Relaxed structures from a DFT study of an O vacancy holding one H in amorphous In-Ga-Zn oxide (In:Ga:Zn = 3:2:1)

They can include metastable forms and reference structures, such as a clean host or a free molecule. Learned potentials proposed many of the starting structures, and made any amorphous part.

A periodic cell (Ga24HIn36O101Zn12, charge -1), relaxed in HSE06:
174
Lattice="13.0706 0 0 0 13.0706 0 0 0 13.0706" pbc="T T T"
Ga 10.945 2.075 0.103
Zn 5.918 8.232 0.063
O 12.043 9.271 0.203
O 7.013 12.272 0.163
O 10.328 12.1 0.296
Ga 5.485 11.239 0.448
In 12.224 11.365 0.638
Zn 8.139 2.501 0.67
O 8.762 9.257 0.732
O 0.615 2.973 0.849
O 10.309 3.683 0.847
O 6.242 1.771 0.866
O 3.222 1.335 0.995
O 4.496 4.02 1.092
Ga 7.861 5.839 1.099
Zn 0.609 8.413 1.071
O 3.866 11.803 1.13
In 10.488 8.092 1.238
Zn 4.591 5.956 1.263
O 5.944 9.751 1.436
O 0.902 12.221 1.479
O 11.426 1.2 1.63
In 2.547 3.436 1.568
O 7.667 4.115 1.615
Ga 0.026 5.432 1.562
O 6.478 6.889 1.557
O 9.642 6.084 1.693
Ga 7.133 0.095 1.829
O 1.805 5.426 2.013
O 12.346 7.147 2.128
In 3.782 9.435 2.101
O 8.488 1.287 2.264
Ga 4.078 0.374 2.365
O 1.666 9.35 2.368
In 10.035 12.795 2.352
In 5.979 3.338 2.473
In 7.801 9.748 2.515
O 8.259 11.708 2.466
Ga 10.261 4.478 2.59
O 4.061 7.338 2.608
In 12.797 2.352 2.665
O 11.491 11.229 2.684
O 12.157 4.399 2.802
O 5.709 12.662 2.913
O 4.661 1.966 3.305
O 9.899 8.644 3.287
Ga 1.16 12.417 3.278
O 1.634 2.973 3.519
Zn 2.441 6.634 3.455
O 5.084 4.934 3.577
O 2.818 0.055 3.691
In 5.956 6.894 3.739
O 13.054 0.687 3.91
Ga 11.088 9.945 3.912
Ga 12.144 7.051 4.021
O 7.281 8.49 3.97
O 4.261 10.127 3.99
Zn 8.828 1.939 4.149
O 9.977 3.503 4.108
O 7.803 5.9 4.209
Ga 1.141 9.521 4.153
O 12.487 8.839 4.356
O 9.778 0.187 4.501
Ga 8.99 7.278 4.543
O 7.027 2.763 4.585
O 0.927 11.246 4.645
Zn 1.003 4.4 4.695
O 0.576 6.28 4.657
O 10.647 6.251 4.681
Zn 2.313 1.614 4.769
In 5.488 11.586 4.762
Ga 5.505 1.785 4.925
O 2.234 8.237 4.873
Ga 4.35 4.542 5.178
In 11.732 12.92 5.244
O 2.774 5.448 5.314
O 7.396 10.904 5.315
O 10.821 10.878 5.436
O 3.947 2.716 5.634
Zn 7.456 4.577 5.625
Zn 3.9 8.95 5.649
O 5.364 7.562 5.737
O 5.771 0.298 5.908
O 12.852 3.708 6.004
In 10.809 4.396 5.96
In 6.838 9.025 6.123
In 9.036 11.748 6.12
Ga 1.78 6.89 6.153
O 8.681 8.036 6.169
O 5.637 4.865 6.42
O 1.485 1.185 6.501
O 11.287 1.632 6.461
O 4.994 10.378 6.542
O 8.934 4.5 6.843
Ga 13.039 2.145 6.982
O 12.349 12.306 7.102
O 8.805 0.373 7.339
O 3.18 7.766 7.305
O 0.942 10.098 7.346
In 1.388 12.164 7.257
In 11.868 10.258 7.493
In 4.698 6.34 7.587
O 0.765 6.929 7.637
In 3.796 2.812 7.673
O 11.22 8.309 7.665
In 6.817 0.652 7.776
O 9.668 10.645 7.87
Ga 10.447 1.139 8.01
O 5.785 2.394 8.078
O 11.293 4.953 8.116
In 9.23 8.515 8.102
O 3.356 12.312 8.142
O 7.184 9.075 8.234
Ga 4.752 11.118 8.189
Zn 12.059 6.731 8.34
O 3.559 4.724 8.352
In 1.686 8.524 8.643
O 12.693 1.959 8.788
In 9.226 4.906 8.906
O 6.103 12.164 8.859
O 9.851 2.523 9.086
O 2.87 2.248 9.345
O 1.041 12.477 9.348
O 5.53 6.863 9.39
O 4.654 9.771 9.473
O 10.747 0.048 9.58
O 9.003 7.022 9.573
Ga 6.112 8.596 9.603
Ga 6.361 3.017 9.722
In 11.854 3.575 9.732
O 7.361 4.521 9.722
Zn 9.89 11.228 9.709
O 11.839 10.363 9.777
In 2.921 0.288 10.007
O 7.185 1.406 10.089
O 12.483 7.282 10.237
In 2.953 4.2 10.308
In 0.892 10.602 10.336
In 12.674 0.376 10.476
In 9.189 1.136 10.567
O 0.63 4.06 10.712
O 10.36 4.56 10.7
O 2.537 6.193 10.715
H 3.308 8.534 10.762
O 8.459 12.156 10.855
In 6.354 12.63 10.918
O 5.186 3.731 10.992
In 6.219 5.734 11.042
O 9.451 9.546 11.015
In 11.468 8.813 11.153
O 4.579 0.636 11.335
Ga 8.677 7.734 11.282
O 6.854 8.226 11.315
Ga 3.955 10.02 11.293
O 2.745 11.414 11.324
In 0.576 6.11 11.424
O 1.493 0.995 11.578
O 12.073 2.071 11.7
O 5.552 10.836 11.73
O 0.021 11.806 11.882
Ga 3.186 7.428 12.008
Ga 0.918 2.722 12.086
O 2.708 3.398 12.261
O 8.012 5.958 12.298
O 10.261 7.375 12.292
O 4.801 6.55 12.447
O 9.293 1.726 12.467
In 10.343 5.29 12.544
In 4.592 2.34 12.611
In 8.794 10.989 12.593
O 1.51 7.447 12.796
O 12.411 5.456 12.959
O 3.902 9.036 13.022
In 2.231 12.682 13.016

A periodic cell (Ga24HIn36O101Zn12, charge +1), relaxed in r2SCAN:
174
Lattice="13.0706 0 0 0 13.0706 0 0 0 13.0706" pbc="T T T"
In 2.227 12.762 0.032
Ga 11.009 2.038 0.123
O 7 12.201 0.088
Ga 5.42 11.22 0.282
O 10.278 12.033 0.432
O 8.715 9.139 0.582
Zn 8.232 2.501 0.687
O 10.294 3.623 0.835
In 12.224 11.498 0.822
O 6.334 1.748 0.865
O 0.648 2.988 0.903
O 3.287 1.316 1.032
Zn 0.54 8.356 1.011
O 12.065 9.456 1.019
O 4.607 3.982 1.108
Ga 7.903 5.86 1.138
O 3.837 11.665 1.148
In 10.529 8.08 1.184
Zn 4.667 5.907 1.302
O 5.869 9.69 1.257
Ga 0.048 5.276 1.55
O 6.515 6.912 1.542
O 11.511 1.122 1.636
In 2.629 3.44 1.606
O 7.759 4.122 1.646
O 9.705 6.076 1.648
O 0.995 12.185 1.582
Ga 7.142 0.069 1.746
O 1.84 5.384 1.965
O 12.372 6.986 2.074
In 3.852 9.498 2.077
O 8.489 1.274 2.295
Ga 4.159 0.396 2.401
O 1.803 8.965 2.373
In 7.757 9.69 2.386
O 8.223 11.655 2.436
In 9.976 12.807 2.417
In 6.082 3.333 2.519
O 4.107 7.369 2.523
Ga 10.254 4.423 2.557
In 12.854 2.294 2.735
O 12.146 4.318 2.834
O 5.743 12.634 2.857
O 11.574 11.498 3.033
Zn 2.294 6.912 3.102
O 9.877 8.676 3.237
O 4.724 1.983 3.312
Ga 1.338 12.415 3.351
O 1.706 2.974 3.521
O 5.075 4.957 3.565
In 5.962 6.907 3.736
O 2.987 0.033 3.803
Ga 12.217 6.999 3.938
O 7.284 8.518 3.945
Ga 11.107 9.919 3.863
O 0.201 0.694 4.044
O 4.373 10.089 3.966
O 9.926 3.511 4.108
Ga 1.183 9.43 4.078
Zn 8.835 1.908 4.199
O 7.861 5.939 4.168
O 12.512 8.806 4.316
O 0.744 6.307 4.473
Ga 9.024 7.342 4.517
O 9.81 0.184 4.566
O 7.069 2.784 4.582
O 1.098 11.131 4.58
Zn 1.079 4.41 4.691
O 10.709 6.326 4.713
In 5.488 11.625 4.739
Zn 2.418 1.66 4.756
O 2.329 8.283 4.936
Ga 5.544 1.814 4.96
In 11.872 12.645 5.108
Ga 4.344 4.545 5.171
O 7.385 10.937 5.309
O 10.784 10.742 5.499
O 3.994 2.712 5.622
Zn 7.497 4.594 5.56
O 2.721 5.229 5.603
Zn 3.974 8.962 5.623
O 5.395 7.553 5.745
O 5.79 0.302 5.904
O 12.776 3.645 5.855
In 10.789 4.476 5.87
Ga 1.897 6.861 6.071
In 6.864 9.053 6.073
In 9.014 11.82 6.072
O 8.773 8.116 6.165
O 5.704 4.831 6.365
O 11.524 1.201 6.53
O 4.973 10.386 6.524
O 1.678 1.421 6.615
O 8.937 4.52 6.811
O 12.865 11.773 6.815
Ga 13.057 2.197 6.95
O 8.778 0.448 7.307
O 0.641 7.219 7.333
O 3.216 7.549 7.385
In 1.576 12.502 7.402
In 11.668 10.226 7.474
In 3.626 2.763 7.646
In 4.83 6.249 7.588
In 6.774 0.651 7.79
O 9.588 10.682 7.865
Ga 10.396 1.162 7.959
O 11.336 4.91 8.011
O 5.658 2.358 8.076
Zn 12.1 6.623 8.128
O 11.164 8.326 8.225
In 9.09 8.52 8.181
O 7.091 9.06 8.209
Ga 4.823 11.043 8.205
O 3.451 12.306 8.238
O 3.592 4.693 8.411
O 12.818 2.043 8.777
In 9.243 4.884 8.87
O 6.178 12.084 8.852
O 9.918 2.581 9.044
In 1.887 7.631 9
O 2.861 2.227 9.418
O 5.532 6.809 9.448
O 4.625 9.638 9.418
O 1.054 12.501 9.413
O 10.781 0.093 9.522
O 8.938 6.973 9.6
Ga 6.111 8.546 9.64
O 11.968 10.525 9.559
Ga 6.312 2.993 9.673
In 11.921 3.617 9.726
O 7.396 4.448 9.712
Zn 9.905 11.301 9.682
O 12.91 7.131 9.94
O 7.218 1.399 10.01
In 2.975 0.306 10.147
O 2.132 9.264 10.224
In 3.042 4.175 10.351
In 12.698 0.511 10.474
In 9.22 1.183 10.545
In 11.513 8.643 10.546
O 10.457 4.69 10.63
O 2.581 6.333 10.598
O 0.743 4.09 10.7
In 0.72 10.722 10.664
O 9.534 9.525 10.831
O 8.529 12.168 10.849
In 6.408 12.631 10.905
O 5.216 3.732 11.003
Ga 3.738 10.075 11.042
In 6.322 5.689 11.051
Ga 8.756 7.752 11.323
O 6.916 8.228 11.314
O 4.671 0.691 11.38
O 2.666 11.57 11.41
In 0.551 6.042 11.512
O 1.521 1.081 11.639
O 5.389 10.9 11.565
O 12.093 2.192 11.689
H 12.852 9.252 11.716
O 12.934 12.066 12.019
Ga 0.957 2.79 12.135
Ga 3.19 7.291 12.099
O 10.462 7.405 12.166
O 2.753 3.488 12.332
O 8.11 5.972 12.321
O 9.352 1.646 12.485
In 10.316 5.279 12.538
O 4.827 6.438 12.455
O 3.879 8.935 12.545
In 8.853 10.939 12.538
In 4.683 2.37 12.649
O 12.387 5.29 12.95
O 1.543 7.242 12.913
Zn 5.915 8.177 13.027

A periodic cell (Ga24HIn36O101Zn12, charge +1), relaxed in HSE06:
174
Lattice="13.0706 0 0 0 13.0706 0 0 0 13.0706" pbc="T T T"
In 2.267 12.754 0.038
Ga 10.994 2.058 0.12
O 6.982 12.181 0.11
Ga 5.403 11.2 0.28
O 10.264 12.028 0.448
O 8.729 9.17 0.601
Zn 8.208 2.482 0.689
O 10.284 3.649 0.818
In 12.208 11.481 0.791
O 6.314 1.741 0.877
O 0.661 2.969 0.896
O 3.301 1.304 1.036
Zn 0.556 8.354 1.011
O 12.069 9.444 0.995
O 4.577 3.971 1.129
Ga 7.901 5.85 1.119
In 10.526 8.087 1.183
O 3.831 11.627 1.158
Zn 4.686 5.903 1.315
O 5.852 9.672 1.254
Ga 0.041 5.293 1.545
O 6.517 6.899 1.542
O 0.97 12.201 1.53
O 11.474 1.16 1.643
In 2.612 3.437 1.609
O 7.723 4.118 1.62
O 9.694 6.081 1.646
Ga 7.129 0.052 1.762
O 1.832 5.38 1.942
O 12.368 6.99 2.075
In 3.87 9.499 2.134
O 8.477 1.257 2.293
Ga 4.159 0.417 2.427
O 1.825 8.939 2.388
In 7.745 9.696 2.374
In 9.972 12.803 2.422
In 6.068 3.336 2.52
Ga 10.262 4.431 2.541
O 4.12 7.371 2.548
O 8.212 11.654 2.464
In 12.847 2.299 2.715
O 12.146 4.315 2.811
O 5.728 12.64 2.88
O 11.553 11.487 3.007
Zn 2.297 6.902 3.087
O 9.891 8.667 3.24
O 4.726 1.993 3.334
Ga 1.309 12.432 3.3
O 1.687 2.982 3.523
O 5.097 4.964 3.58
In 5.982 6.916 3.745
O 2.944 0.058 3.775
Ga 12.227 7.005 3.937
O 7.278 8.542 3.934
Ga 11.112 9.921 3.86
O 0.167 0.693 4.004
O 4.384 10.116 3.994
O 9.922 3.54 4.099
Ga 1.18 9.428 4.08
Zn 8.847 1.922 4.179
O 7.865 5.963 4.19
O 12.512 8.807 4.309
O 0.764 6.322 4.458
Ga 9.042 7.351 4.513
O 1.057 11.139 4.5
O 9.827 0.187 4.563
O 7.069 2.788 4.585
Zn 1.059 4.415 4.709
O 10.727 6.334 4.725
Zn 2.4 1.666 4.763
In 5.518 11.629 4.762
Ga 5.55 1.825 4.973
O 2.315 8.327 4.994
In 11.895 12.631 5.104
Ga 4.343 4.552 5.173
O 7.393 10.948 5.352
O 10.796 10.756 5.492
O 3.997 2.716 5.643
Zn 7.495 4.602 5.57
O 2.721 5.231 5.598
Zn 3.988 8.972 5.641
O 5.414 7.57 5.75
O 5.792 0.313 5.912
O 12.743 3.639 5.861
In 10.777 4.494 5.871
Ga 1.917 6.864 6.078
In 6.877 9.057 6.076
In 9.036 11.827 6.062
O 8.78 8.13 6.15
O 5.692 4.847 6.373
O 4.985 10.403 6.537
O 11.534 1.143 6.558
O 1.635 1.401 6.598
O 8.943 4.532 6.821
O 12.915 11.717 6.779
Ga 13.035 2.189 6.952
O 8.776 0.434 7.309
O 0.672 7.148 7.361
O 3.23 7.528 7.403
In 1.559 12.523 7.428
In 11.673 10.237 7.473
In 4.844 6.254 7.609
In 3.698 2.785 7.665
In 6.786 0.639 7.791
O 9.603 10.682 7.854
Ga 10.391 1.148 7.973
O 11.327 4.911 8.024
O 5.707 2.357 8.086
Zn 12.101 6.625 8.145
O 11.179 8.337 8.197
In 9.113 8.512 8.154
O 7.12 9.043 8.205
Ga 4.812 11.055 8.211
O 3.422 12.292 8.265
O 3.638 4.688 8.443
O 12.794 2.049 8.779
In 9.248 4.878 8.877
O 6.157 12.106 8.86
In 1.889 7.629 9.002
O 9.907 2.562 9.053
O 2.872 2.22 9.392
O 4.652 9.644 9.416
O 1.035 12.529 9.422
O 10.763 0.086 9.538
O 5.572 6.811 9.453
O 11.981 10.514 9.538
O 8.968 6.98 9.583
Ga 6.135 8.554 9.639
Ga 6.338 2.983 9.694
In 11.917 3.617 9.727
O 7.408 4.444 9.723
Zn 9.889 11.289 9.68
O 7.22 1.387 10.034
O 12.9 7.138 9.959
In 2.958 0.313 10.156
O 2.124 9.301 10.154
In 3.034 4.155 10.351
In 12.673 0.505 10.488
In 11.525 8.661 10.546
In 9.213 1.169 10.553
O 10.455 4.672 10.634
O 2.575 6.323 10.585
In 0.714 10.735 10.646
O 0.738 4.085 10.711
O 9.563 9.531 10.842
O 8.508 12.159 10.864
In 6.39 12.632 10.91
O 5.233 3.718 11.013
Ga 3.726 10.075 11.015
In 6.32 5.67 11.05
Ga 8.765 7.755 11.298
O 6.942 8.261 11.311
O 4.656 0.697 11.379
O 2.647 11.565 11.413
In 0.554 6.039 11.508
O 5.362 10.925 11.562
O 1.514 1.055 11.656
O 12.096 2.184 11.696
H 12.868 9.253 11.706
O 12.857 12.041 11.974
Ga 0.959 2.77 12.133
Ga 3.2 7.265 12.083
O 10.446 7.409 12.173
O 2.76 3.461 12.313
O 8.099 5.973 12.307
O 9.347 1.668 12.473
In 10.322 5.293 12.526
O 4.832 6.413 12.455
O 3.904 8.904 12.467
In 8.851 10.947 12.543
In 4.678 2.365 12.658
O 12.388 5.307 12.945
O 1.552 7.242 12.891
Zn 5.908 8.166 13.008

A periodic cell (Ga24HIn36O101Zn12, charge +1), relaxed in r2SCAN:
174
Lattice="13.0706 0 0 0 13.0706 0 0 0 13.0706" pbc="T T T"
Ga 11.021 2.195 0.208
O 7.002 12.323 0.164
O 12.076 9.304 0.349
O 10.363 12.077 0.339
Ga 5.487 11.281 0.417
Zn 8.162 2.538 0.718
O 8.697 9.229 0.691
In 12.277 11.416 0.776
O 6.265 1.779 0.902
O 0.614 3.154 0.917
O 3.225 1.312 1.014
O 10.453 3.779 1.028
O 4.522 3.995 1.097
Ga 7.876 5.858 1.096
Zn 0.637 8.314 1.126
O 3.809 11.663 1.109
Zn 4.623 5.929 1.262
In 10.478 8.101 1.275
O 5.837 9.711 1.348
Ga 0.102 5.314 1.529
O 6.475 6.902 1.519
O 7.666 4.143 1.616
O 0.938 12.269 1.613
O 11.508 1.175 1.658
In 2.596 3.429 1.686
O 9.641 6.149 1.662
Ga 7.107 0.136 1.837
O 1.854 5.442 2.126
In 3.78 9.566 2.143
O 12.449 7.078 2.159
O 8.5 1.293 2.285
O 1.677 9.384 2.345
Ga 4.069 0.396 2.412
O 8.237 11.71 2.421
In 10.026 12.812 2.378
In 6.006 3.357 2.514
O 4.094 7.442 2.497
In 7.769 9.748 2.491
In 12.793 2.359 2.772
Ga 10.371 4.705 2.839
O 11.542 11.329 2.834
O 5.671 12.596 2.871
O 12.306 4.458 2.977
O 4.675 1.97 3.322
O 9.844 8.749 3.252
Zn 2.598 6.658 3.431
Ga 1.204 12.4 3.412
O 4.952 4.975 3.528
O 1.65 2.973 3.575
In 5.927 6.891 3.712
O 2.876 0.031 3.786
Ga 11.072 9.953 3.949
Ga 12.15 6.993 4.023
O 7.28 8.468 3.953
O 0.058 0.698 4.056
O 10.1 3.367 4.117
Ga 1.132 9.476 4.136
O 4.231 10.116 4.074
Zn 8.806 1.921 4.153
O 7.747 5.862 4.186
O 10.511 6.181 4.267
O 12.469 8.808 4.326
Ga 8.935 7.274 4.453
O 9.756 0.163 4.554
O 7.025 2.782 4.565
Zn 0.879 4.47 4.689
Zn 2.295 1.617 4.819
O 2.16 8.102 4.823
O 1 11.177 4.76
In 5.48 11.597 4.807
Ga 5.498 1.812 4.968
Ga 4.258 4.548 5.154
O 2.655 5.472 5.217
O 0.102 6.238 5.342
O 7.415 10.887 5.312
In 11.72 12.858 5.261
O 10.847 10.817 5.527
O 3.917 2.727 5.622
Zn 7.454 4.567 5.629
O 5.366 7.55 5.717
Zn 3.878 8.92 5.669
O 5.81 0.309 5.921
O 12.948 3.512 6.012
In 10.793 3.828 6.091
O 8.769 8.017 6.127
In 6.867 9 6.119
In 9.047 11.706 6.186
O 5.611 4.844 6.344
Ga 1.774 6.859 6.252
O 11.285 1.629 6.54
O 1.648 1.145 6.623
O 5.019 10.337 6.575
O 8.904 4.337 6.851
Ga 0.075 2.019 7.06
O 12.409 12.3 7.129
Zn 12.165 6.459 7.346
O 3.214 7.765 7.275
In 1.454 12.098 7.305
O 8.862 0.307 7.454
In 4.749 6.313 7.556
In 11.923 10.218 7.599
In 3.69 2.742 7.662
O 0.99 10.037 7.661
In 6.844 0.646 7.813
O 11.369 8.16 7.835
O 0.9 6.788 7.865
O 9.746 10.56 7.941
O 11.323 4.843 7.98
Ga 10.508 1.085 8.12
O 5.712 2.358 8.064
In 9.297 8.439 8.097
O 7.22 9.036 8.226
Ga 4.789 11.089 8.21
O 3.405 12.287 8.199
O 3.541 4.72 8.293
O 12.71 1.902 8.845
In 9.271 4.897 8.894
In 1.889 8.347 8.868
O 6.156 12.106 8.888
O 9.93 2.543 9.144
O 2.808 2.298 9.396
O 5.505 6.829 9.395
H 12.161 7.588 9.428
O 1.061 12.504 9.393
O 4.596 9.646 9.467
O 8.976 7.001 9.577
Ga 6.154 8.537 9.592
O 10.789 0.032 9.689
Ga 6.333 3.028 9.672
In 11.902 3.575 9.74
O 7.395 4.497 9.691
Zn 9.853 11.257 9.747
O 11.917 10.421 9.867
In 2.942 0.344 10.04
O 7.236 1.444 10.034
In 2.977 4.287 10.274
O 12.578 7.599 10.323
In 0.98 10.608 10.339
O 2.511 6.451 10.513
In 12.723 0.39 10.585
In 9.227 1.189 10.647
O 0.692 4.143 10.673
O 10.513 4.751 10.659
O 8.495 12.224 10.908
In 6.399 12.715 10.93
O 5.179 3.766 10.953
In 6.291 5.715 11.032
O 9.421 9.602 11.026
Ga 4.038 10.198 11.161
O 4.631 0.72 11.335
Ga 8.726 7.735 11.295
O 6.873 8.163 11.303
O 2.817 11.544 11.284
In 0.536 6.132 11.379
In 11.444 9.046 11.367
O 1.504 1.075 11.645
O 5.642 10.888 11.69
O 12.12 2.176 11.758
Ga 3.183 7.292 12.03
O 0.161 11.802 12.016
Ga 0.949 2.818 12.133
O 2.718 3.529 12.265
O 8.086 5.942 12.29
O 10.327 7.423 12.286
O 4.794 6.442 12.432
O 9.371 1.878 12.521
O 3.889 8.937 12.481
In 4.598 2.396 12.621
In 10.343 5.285 12.597
In 8.765 11.025 12.644
O 1.532 7.315 12.848
O 12.427 5.49 12.947
In 2.171 12.676 13.048
Zn 5.914 8.202 13.068

A periodic cell (Ga24HIn36O101Zn12, charge +1), relaxed in HSE06:
174
Lattice="13.0706 0 0 0 13.0706 0 0 0 13.0706" pbc="T T T"
Ga 11.001 2.203 0.209
O 7.005 12.293 0.196
O 12.062 9.302 0.336
O 10.342 12.081 0.346
Ga 5.479 11.27 0.41
Zn 8.129 2.509 0.713
O 8.705 9.25 0.694
In 12.254 11.414 0.751
O 6.239 1.761 0.912
O 0.64 3.116 0.917
O 3.226 1.299 1.012
O 10.45 3.798 1.018
O 4.49 3.983 1.114
Ga 7.876 5.846 1.078
Zn 0.637 8.327 1.11
O 3.817 11.66 1.118
Zn 4.648 5.92 1.276
In 10.464 8.104 1.273
O 5.825 9.704 1.341
Ga 0.098 5.336 1.542
O 6.487 6.893 1.528
O 7.623 4.134 1.579
O 0.923 12.254 1.571
O 11.472 1.197 1.664
In 2.584 3.417 1.707
O 9.631 6.148 1.66
Ga 7.102 0.108 1.861
O 1.847 5.43 2.135
O 12.45 7.081 2.153
In 3.798 9.57 2.179
O 8.486 1.275 2.285
O 1.706 9.365 2.338
Ga 4.064 0.398 2.419
In 10.02 12.806 2.385
In 5.989 3.35 2.508
O 4.115 7.446 2.515
In 7.764 9.745 2.473
O 8.228 11.703 2.476
In 12.79 2.356 2.748
Ga 10.376 4.715 2.844
O 11.519 11.312 2.789
O 5.663 12.619 2.912
O 12.3 4.444 2.961
O 9.848 8.749 3.24
O 4.655 1.981 3.331
Zn 2.604 6.664 3.422
Ga 1.173 12.412 3.372
O 4.975 4.98 3.535
O 1.632 2.965 3.585
In 5.944 6.901 3.717
O 2.836 0.046 3.754
O 7.282 8.487 3.946
Ga 11.073 9.959 3.929
O 0.005 0.685 4.004
Ga 12.146 7.005 4.015
Zn 8.812 1.933 4.135
O 10.076 3.405 4.142
Ga 1.127 9.48 4.117
O 4.26 10.139 4.084
O 7.739 5.881 4.223
O 10.511 6.202 4.245
O 12.467 8.813 4.298
Ga 8.938 7.285 4.451
O 9.774 0.171 4.554
O 7.014 2.785 4.562
Zn 0.861 4.463 4.701
O 0.965 11.182 4.699
Zn 2.289 1.607 4.833
O 2.162 8.117 4.812
In 5.511 11.603 4.828
Ga 5.495 1.813 4.961
Ga 4.25 4.554 5.141
O 2.653 5.477 5.216
O 0.108 6.247 5.319
In 11.726 12.872 5.272
O 7.42 10.898 5.363
O 10.848 10.826 5.503
O 3.921 2.73 5.646
Zn 7.441 4.57 5.653
O 5.385 7.562 5.725
Zn 3.893 8.934 5.662
O 5.813 0.325 5.932
O 12.925 3.529 6.041
In 10.772 3.807 6.122
O 8.77 8.03 6.119
In 6.878 9.006 6.124
Ga 1.771 6.876 6.228
In 9.072 11.701 6.183
O 5.568 4.847 6.369
O 1.536 1.065 6.558
O 11.272 1.637 6.556
O 5.027 10.354 6.578
O 8.904 4.355 6.878
Ga 0.059 2.027 7.066
O 12.343 12.295 7.15
O 3.212 7.788 7.259
In 1.406 12.112 7.32
Zn 12.17 6.454 7.357
O 8.877 0.282 7.46
O 0.963 10.053 7.535
In 4.746 6.355 7.564
In 11.91 10.208 7.588
In 3.878 2.866 7.688
In 6.876 0.642 7.805
O 0.901 6.846 7.84
O 11.362 8.161 7.808
O 9.751 10.545 7.936
O 11.321 4.841 8.001
Ga 10.526 1.055 8.137
O 5.846 2.397 8.078
In 9.304 8.431 8.08
O 7.235 9.028 8.221
Ga 4.78 11.109 8.203
O 3.367 12.263 8.214
O 3.568 4.777 8.343
In 1.854 8.457 8.775
O 12.707 1.899 8.853
In 9.283 4.915 8.913
O 6.131 12.146 8.881
O 9.943 2.504 9.163
O 2.874 2.297 9.318
O 5.54 6.841 9.39
O 1.048 12.5 9.4
H 12.197 7.548 9.457
O 4.622 9.669 9.459
O 9.006 7.013 9.574
Ga 6.17 8.554 9.593
O 10.795 0.007 9.713
Ga 6.408 3.022 9.727
O 7.428 4.511 9.73
Zn 9.854 11.233 9.747
In 11.892 3.56 9.752
O 11.939 10.367 9.86
In 2.936 0.358 10.019
O 7.26 1.427 10.079
In 2.968 4.251 10.283
O 12.553 7.543 10.367
In 0.971 10.625 10.365
In 12.72 0.388 10.592
O 2.527 6.364 10.568
In 9.244 1.16 10.664
O 0.678 4.116 10.686
O 10.503 4.719 10.675
O 8.48 12.208 10.911
In 6.389 12.717 10.922
O 5.214 3.748 10.97
In 6.281 5.713 11.031
O 9.44 9.601 11.041
Ga 4.033 10.208 11.141
O 4.623 0.723 11.319
Ga 8.723 7.728 11.291
O 6.888 8.198 11.298
O 2.803 11.543 11.293
In 0.57 6.11 11.394
In 11.442 9.018 11.362
O 1.51 1.058 11.628
O 5.622 10.917 11.684
O 12.122 2.15 11.775
Ga 3.194 7.274 12.025
O 0.13 11.797 11.997
Ga 0.951 2.795 12.136
O 2.728 3.483 12.241
O 8.07 5.964 12.279
O 10.315 7.417 12.299
O 4.813 6.439 12.445
O 3.905 8.921 12.42
O 9.361 1.889 12.514
In 4.589 2.381 12.626
In 10.367 5.294 12.597
In 8.768 11.024 12.636
O 1.544 7.324 12.845
O 12.45 5.477 12.95
In 2.185 12.678 13.047
Zn 5.909 8.192 13.057
